Relaxed structures from a DFT study of one V atom on free-standing monolayer h-BN with a four-atom hole (one B and its three neighbours)

They can include metastable forms and reference structures, such as a clean host or a free molecule. Learned potentials proposed many of the starting structures, and made any amorphous part.

A slab (B35N33V, net moment 3 μB), relaxed in r2SCAN+rVV10:
69
Lattice="14.9964 0 0 -7.4982 12.9873 0 0 0 14" pbc="T T F"
N 2.399 1.387 6.994
N 4.965 1.437 6.997
N 7.497 1.443 7.001
N 10.03 1.436 7.002
N 12.596 1.386 7
B -1.121 2.124 7.001
B 1.12 2.125 6.993
B 3.693 2.133 6.993
B 11.302 2.132 7.001
B 6.233 2.158 6.997
B 8.762 2.158 7.001
N -1.228 3.573 7.002
N 1.225 3.574 6.992
N 3.726 3.583 6.989
N 6.241 3.604 6.994
N 8.754 3.604 7.001
N 11.269 3.583 7.003
B -2.482 4.305 7.005
B -0.001 4.327 6.998
B 2.48 4.306 6.99
B 4.985 4.319 6.99
B 7.497 4.329 6.997
B 10.009 4.319 7.003
N -2.498 5.76 7.008
N -0.001 5.768 7.002
N 2.495 5.76 6.991
N 4.997 5.772 6.988
N 7.497 5.779 6.996
N 9.997 5.772 7.005
B -3.749 6.494 7.009
B -1.252 6.49 7.008
B 1.249 6.49 6.997
B 3.747 6.494 6.989
B 6.249 6.509 6.992
B 8.745 6.509 7.002
N -3.76 7.946 7.011
N -1.254 7.936 7.011
N 1.251 7.935 7.001
N 3.757 7.945 6.989
N 6.257 7.967 6.993
N 8.736 7.968 7.003
B -5.012 8.686 7.007
B -2.505 8.66 7.012
B -0.002 8.658 7.007
B 2.502 8.659 6.996
B 5.009 8.685 6.99
B 7.496 8.721 6.999
N -5.019 10.138 7.005
N -2.505 10.104 7.011
N -0.001 10.104 7.008
N 2.502 10.103 6.999
N 5.015 10.138 6.991
N 7.496 10.214 6.999
B -3.753 10.824 7.007
B -1.254 10.826 7.009
B 1.251 10.826 7.004
B 3.75 10.824 6.996
B -6.222 10.953 6.999
B 6.217 10.953 6.992
N -3.792 12.263 7.003
N -1.263 12.269 7.005
N 1.261 12.269 7.005
N 3.79 12.263 7
B -5.099 12.898 6.998
B 5.098 12.896 6.999
V -7.496 12.983 6.994
B -2.53 12.984 7.002
B -0.001 12.986 7.004
B 2.528 12.983 7.002
